Relaxed point defects in SrPbO2 (C2/c)

Each is one defect in a periodic cell, named by the atoms that it adds and removes. Nearby atoms may have rearranged, and its site needn't be the most stable one. Unless it was free, the lattice is the bulk crystal's, which may come from another functional.

Pb in place of one O atom (O23Pb13Sr12, charge +2), loosely relaxed in r2SCAN:
48
Lattice="-7.5799 3.6694 5.1666 7.7188 -3.6694 4.9776 7.6493 7.3388 -0.0945" pbc="T T T"
Pb 2.967 4.531 1.105
O 8.031 6.689 1.103
Sr 3.024 0.939 1.222
O 1.373 3.046 1.177
O 4.561 2.986 1.179
Pb 5.168 6.641 1.978
O 3.448 7.626 3.224
O 7.09 4.249 3.523
Pb 1.019 2.701 3.591
Sr 1.225 6.291 3.646
Sr 8.352 6.463 3.602
O 3.226 0.715 3.688
Sr 4.89 2.861 3.695
O -0.582 4.26 3.687
O 10.246 4.26 3.747
Pb 4.863 -0.784 3.753
O 6.468 0.732 3.817
Sr -2.842 2.614 3.754
O 2.622 4.197 3.802
Pb 8.584 2.686 3.894
O 6.199 7.695 3.887
Pb 4.626 6.247 4.692
Pb 6.911 -2.414 5.809
O 1.243 -0.489 6.073
Pb 2.903 0.997 6.137
Sr 10.321 4.915 6.085
O 1.641 6.665 6.059
O -2.485 3.087 6.171
O 5.149 3.063 6.199
Pb -0.872 4.554 6.192
Sr -0.585 7.827 6.24
O 4.509 -0.552 6.309
Sr 6.657 0.987 6.263
O 8.368 3.077 6.256
Sr 2.749 4.385 6.329
Sr -0.787 1.058 6.37
O 0.723 3.038 6.467
Pb 6.758 4.585 6.451
O 4.689 7.273 6.677
Pb 2.847 8.428 6.693
O 3.318 4.257 8.745
O -0.491 0.574 8.8
Pb 4.905 2.655 8.76
O 6.554 4.251 8.814
Sr 4.884 6.348 8.787
Sr 1.16 2.772 8.856
Pb 8.795 6.412 8.881
O 2.688 0.632 8.991

Pb in place of one O atom (O23Pb13Sr12, charge +4), loosely relaxed in r2SCAN:
48
Lattice="-7.5799 3.6694 5.1666 7.7188 -3.6694 4.9776 7.6493 7.3388 -0.0945" pbc="T T T"
Pb -0.279 1.339 0.903
O 1.362 2.951 1.004
Sr 6.864 4.394 1.091
O 8.417 6.784 1.09
Pb 2.936 4.508 1.231
Sr 3.085 0.941 1.3
O 4.6 3.047 1.291
Pb 4.915 7.67 1.82
O 3.285 7.607 3.286
O 7.013 4.359 3.517
Sr 8.438 6.517 3.548
Pb 4.91 -0.97 3.656
Pb 8.52 2.723 3.692
O -0.623 4.253 3.732
O 10.216 4.263 3.685
Sr 1.087 6.298 3.722
O 6.147 7.843 3.697
O 3.292 0.57 3.753
O 6.498 0.597 3.816
Sr 4.88 2.712 3.756
O 2.63 4.234 3.825
Pb 0.998 2.738 3.893
Sr -2.824 2.856 3.945
Pb 4.784 6.111 4.33
O 1.156 -0.425 6.04
Sr 9.853 4.794 6.044
Pb 3.019 0.77 6.155
O 5.072 2.986 6.236
O 1.378 6.687 6.161
Sr 6.758 0.957 6.257
O 8.25 2.932 6.263
O 0.845 3.006 6.282
Sr 2.872 4.539 6.321
Sr -0.846 0.971 6.407
O -2.436 3.049 6.37
Pb -0.821 4.581 6.367
O 4.413 -1.159 6.505
Pb 6.648 4.501 6.457
O 4.566 6.787 6.472
Pb 2.874 8.281 6.533
Sr 1.315 2.812 8.679
Pb 4.902 2.726 8.837
O 3.332 4.337 8.752
O 6.504 4.341 8.832
Sr 4.801 6.344 8.789
Pb 8.881 6.461 8.826
O -0.311 0.745 8.851
O 2.796 0.658 9.02

Pb in place of one O atom (O23Pb13Sr12, charge -2), loosely relaxed in r2SCAN:
48
Lattice="-7.5799 3.6694 5.1666 7.7188 -3.6694 4.9776 7.6493 7.3388 -0.0945" pbc="T T T"
Pb 2.839 4.373 0.872
Pb -0.884 1.028 1.071
O 4.492 2.724 1.106
O 8.363 6.664 1.072
Sr 2.973 0.743 1.218
Sr 6.984 4.27 1.217
O 1.15 2.47 1.331
Pb 4.619 6.438 1.331
O -0.54 4.324 3.51
Sr 4.683 2.827 3.597
Sr 8.434 6.709 3.621
O 3.183 0.688 3.7
Pb 0.958 2.709 3.685
O 6.938 4.098 3.678
Sr 1.142 6.298 3.688
O 6.456 0.557 3.75
Sr -2.727 2.685 3.752
Pb 4.701 -0.974 3.919
Pb 8.874 2.85 3.866
O 2.599 4.182 3.886
O 9.829 4.779 3.923
O -0.98 7.631 3.992
O 3.092 8.268 3.987
Pb 4.692 6.52 4.126
O -1.294 0.689 4.158
O 5.176 2.974 6.025
Pb 6.716 4.523 5.951
O 1.188 -0.312 6.132
Sr 6.726 0.989 6.142
Pb 2.885 1.114 6.223
O -2.417 3.094 6.176
O 8.398 3.058 6.233
O 1.527 6.665 6.177
O 4.485 -0.501 6.283
Sr 2.904 4.582 6.303
Sr 10.191 5.008 6.298
Pb 2.959 8.386 6.426
Sr -0.883 1.11 6.48
O 0.81 3.103 6.606
Pb -0.841 4.577 6.584
O 4.645 7.052 6.709
O 3.514 4.16 8.608
Sr 5.345 5.961 8.582
Pb 5.055 2.506 8.85
O 2.722 0.613 8.911
O -0.473 0.747 8.91
Sr 1.167 2.684 8.931
Pb 8.768 6.436 8.879

Pb in place of one O atom (O23Pb13Sr12, charge -4), loosely relaxed in r2SCAN:
48
Lattice="-7.5799 3.6694 5.1666 7.7188 -3.6694 4.9776 7.6493 7.3388 -0.0945" pbc="T T T"
Pb 2.854 4.384 0.933
O 4.429 2.649 1.11
O 8.424 6.667 1.139
Sr 2.92 0.699 1.225
Pb -0.847 1.08 1.185
O 1.125 2.508 1.322
Sr 7.272 4.413 1.267
Pb 4.715 6.43 1.558
O 2.448 8.629 3.445
O -0.519 4.398 3.486
Sr 4.73 2.841 3.556
O 6.997 3.888 3.626
Sr 1.251 6.369 3.616
Sr 8.423 6.73 3.629
O 3.081 0.743 3.716
O 6.348 0.674 3.699
Sr -2.921 2.517 3.709
Pb 0.926 2.753 3.695
O 9.774 4.687 3.652
Pb 4.782 -0.984 3.807
Pb 8.88 2.713 3.781
O 2.621 4.174 3.882
O -0.922 7.538 4.159
O -1.249 0.734 4.255
Pb 4.783 6.464 4.386
Pb 6.71 4.524 5.925
O 5.164 2.951 6.032
Sr 10.207 4.939 6.03
O 1.213 -0.338 6.12
Sr 6.712 1.006 6.125
Pb 2.934 1.094 6.131
O 8.469 2.944 6.103
O -2.416 3.091 6.149
O 1.6 6.564 6.168
O 4.528 -0.494 6.252
Sr 2.951 4.506 6.302
Pb 3.135 8.239 6.26
Pb -0.843 4.623 6.514
Sr -0.816 1.145 6.559
O 0.838 3.153 6.626
O 4.89 7.089 6.992
O 3.595 4.136 8.635
Pb 8.66 6.512 8.732
Sr 5.381 5.831 8.78
O 2.66 0.654 8.923
Pb 5.109 2.432 8.935
Sr 1.254 2.755 8.955
O -0.655 1.301 9.069

Pb in place of one O atom (O23Pb13Sr12, charge +3, atomic moments summing to 0.6 μB), loosely relaxed in r2SCAN:
48
Lattice="-7.5799 3.6694 5.1666 7.7188 -3.6694 4.9776 7.6493 7.3388 -0.0945" pbc="T T T"
Pb -0.495 1.341 0.95
O 1.283 2.882 1.036
Sr 6.935 4.235 1.083
O 8.283 6.807 1.111
Sr 3.051 0.862 1.219
O 4.541 2.979 1.244
Pb 2.889 4.427 1.209
Pb 5.055 6.896 1.888
O 3.425 7.614 3.202
O 7.002 4.339 3.531
Sr 8.463 6.492 3.594
O 3.216 0.646 3.7
Sr -2.853 2.644 3.735
Sr 4.865 2.72 3.727
O -0.593 4.288 3.705
O 10.222 4.285 3.724
Sr 1.206 6.306 3.674
Pb 0.982 2.711 3.839
Pb 8.528 2.748 3.847
O 2.627 4.192 3.795
O 6.218 7.668 3.766
Pb 4.841 -0.879 3.854
O 6.475 0.641 3.856
Pb 4.808 6.093 4.588
O 1.191 -0.441 6.111
O -2.462 3.024 6.13
Sr 10.19 4.925 6.084
O 1.528 6.662 6.089
Pb 2.925 0.977 6.202
O 5.138 3.065 6.228
Pb -0.919 4.562 6.189
O 4.496 -0.625 6.281
Sr 6.68 1.014 6.285
O 0.75 3.052 6.291
O 8.363 3.056 6.262
Sr 2.791 4.477 6.326
Sr -0.857 1.039 6.427
Pb 6.757 4.567 6.517
O 4.66 7.022 6.597
Pb 2.88 8.341 6.608
Sr 1.182 2.859 8.715
O 3.296 4.319 8.739
Pb 4.868 2.703 8.78
O 6.513 4.308 8.838
Sr 4.799 6.331 8.816
Pb 8.805 6.475 8.845
O 2.783 0.609 8.915
O -0.361 0.769 8.886

Pb in place of one O atom (O23Pb13Sr12, charge +1, atomic moments summing to 0.6 μB), loosely relaxed in r2SCAN:
48
Lattice="-7.5799 3.6694 5.1666 7.7188 -3.6694 4.9776 7.6493 7.3388 -0.0945" pbc="T T T"
Pb -0.775 1.143 0.989
O 4.515 2.933 1.145
Sr 6.978 4.238 1.086
Pb 2.807 4.393 1.091
O 8.302 6.736 1.098
Sr 2.997 0.843 1.219
O 1.226 2.756 1.194
Pb 4.822 6.553 1.68
O 3.461 7.662 3.167
O 7.027 4.263 3.545
Sr 1.273 6.29 3.643
Sr 8.35 6.502 3.607
O 3.239 0.717 3.693
Pb 1.013 2.673 3.704
Sr 4.856 2.833 3.677
O -0.569 4.271 3.708
O 10.131 4.416 3.667
Pb 4.854 -0.802 3.828
Sr -2.79 2.553 3.754
O 2.624 4.175 3.83
O 6.491 0.702 3.862
Pb 8.586 2.749 3.87
O 6.323 7.854 4.075
Pb 4.856 6.276 4.517
Sr 10.285 4.975 6.04
O 1.228 -0.421 6.109
O 1.563 6.682 6.055
Pb 2.918 1.027 6.213
O -2.455 3.091 6.157
O 5.165 3.06 6.174
Pb -0.859 4.578 6.171
O 4.522 -0.545 6.31
Sr 6.661 0.991 6.289
O 8.392 3.084 6.255
Sr 2.825 4.481 6.308
Sr -0.818 1.093 6.472
O 0.765 3.086 6.454
Pb 6.762 4.563 6.48
O 4.676 7.154 6.646
Pb 2.884 8.392 6.599
O 3.302 4.258 8.729
Sr 4.901 6.303 8.747
Pb 4.887 2.661 8.816
Sr 1.118 2.789 8.847
O 6.54 4.273 8.839
O -0.443 0.626 8.895
O 2.735 0.656 8.92
Pb 8.821 6.444 8.864

Pb in place of one O atom (O23Pb13Sr12, charge -1, atomic moments summing to 0.6 μB), loosely relaxed in r2SCAN:
48
Lattice="-7.5799 3.6694 5.1666 7.7188 -3.6694 4.9776 7.6493 7.3388 -0.0945" pbc="T T T"
Pb 2.875 4.333 0.943
Pb -0.824 1.035 1.038
O 4.495 2.738 1.139
O 8.384 6.688 1.082
Sr 2.967 0.77 1.197
O 1.158 2.672 1.176
Sr 7.015 4.252 1.214
Pb 4.724 6.449 1.457
O -0.558 4.326 3.527
Sr 4.711 2.816 3.632
Sr 8.428 6.649 3.634
O 6.457 0.551 3.73
O 3.17 0.677 3.683
Pb 0.946 2.728 3.701
O 6.966 4.115 3.689
Sr 1.121 6.302 3.699
Sr -2.746 2.68 3.75
Pb 4.707 -0.964 3.883
Pb 8.834 2.807 3.875
O 2.595 4.174 3.863
O 9.88 4.698 3.911
O 6.322 7.968 4.036
O 3.09 8.259 4.003
Pb 4.643 6.53 4.266
Pb 6.721 4.522 6.012
O 1.199 -0.341 6.13
Sr 6.723 0.971 6.141
O 5.171 2.979 6.059
Pb 2.899 1.091 6.214
O -2.443 3.087 6.17
O 1.547 6.654 6.192
O 4.501 -0.512 6.267
O 8.399 3.062 6.252
Sr 2.886 4.548 6.304
Sr 10.212 4.983 6.273
Sr -0.878 1.1 6.456
O 0.785 3.091 6.497
Pb -0.876 4.576 6.539
Pb 2.934 8.406 6.471
O 4.653 7.063 6.689
Sr 5.283 6.015 8.638
O 3.46 4.171 8.656
Pb 5.046 2.53 8.828
Sr 1.162 2.697 8.839
Pb 8.794 6.425 8.845
O 2.727 0.621 8.887
O -0.46 0.744 8.897
O 6.707 4.014 8.967

Pb in place of one O atom (O23Pb13Sr12, charge -3, atomic moments summing to 0.5 μB), relaxed in r2SCAN:
48
Lattice="-7.5799 3.6694 5.1666 7.7188 -3.6694 4.9776 7.6493 7.3388 -0.0945" pbc="T T T"
Pb 2.841 4.377 0.921
O 4.438 2.677 1.101
O 8.411 6.646 1.147
Sr 2.925 0.72 1.22
Pb -0.821 1.066 1.169
Sr 7.192 4.373 1.243
O 1.129 2.508 1.314
Pb 4.709 6.418 1.497
O -0.54 4.368 3.514
O 2.58 8.6 3.537
Sr 4.72 2.812 3.556
O 6.989 3.937 3.636
O 9.815 4.691 3.645
Sr 1.237 6.364 3.632
Sr 8.413 6.727 3.641
O 3.098 0.723 3.712
O 6.391 0.67 3.717
Sr -2.869 2.591 3.733
Pb 0.932 2.743 3.701
Pb 4.807 -0.956 3.831
Pb 8.858 2.721 3.799
O 2.612 4.164 3.868
O -0.929 7.558 4.103
O -1.303 0.703 4.26
Pb 4.75 6.452 4.297
Pb 6.711 4.513 5.911
O 5.168 2.956 6.017
O 1.22 -0.358 6.131
Sr 6.724 1 6.146
Pb 2.937 1.086 6.136
O 8.452 3.011 6.129
Sr 10.237 4.951 6.07
O -2.413 3.092 6.176
O 1.606 6.606 6.161
O 4.548 -0.503 6.25
Sr 2.946 4.52 6.292
Pb -0.837 4.607 6.503
Pb 3.05 8.305 6.458
Sr -0.839 1.124 6.554
O 0.832 3.139 6.603
O 4.799 7.08 6.912
O 3.581 4.164 8.623
Sr 5.396 5.869 8.719
Pb 8.723 6.479 8.746
O 2.684 0.655 8.922
Pb 5.084 2.463 8.913
Sr 1.241 2.74 8.938
O -0.629 1.205 9.052
